Relaxed surfaces of HfC (Fm-3m)

Miller indices refer to the conventional cell with roughly a = 4.6 Å. A slab's termination, or an adsorbate's site, needn't be the most stable one. Unless it was free, the lattice is the bulk crystal's, which may come from another functional.

A (100) slab (7 C and 7 Hf atoms), relaxed in PBEsol:
14
Lattice="3.2575 0 0 0 3.2575 0 0 0 28.8206" pbc="T T F"
C 1.629 1.629 7.495
Hf 0 0 7.581
C 0 0 9.787
Hf 1.629 1.629 9.825
Hf 0 0 12.113
C 1.629 1.629 12.097
C 0 0 14.41
Hf 1.629 1.629 14.41
Hf 0 0 16.708
C 1.629 1.629 16.724
C 0 0 19.034
Hf 1.629 1.629 18.995
Hf 0 0 21.24
C 1.629 1.629 21.326
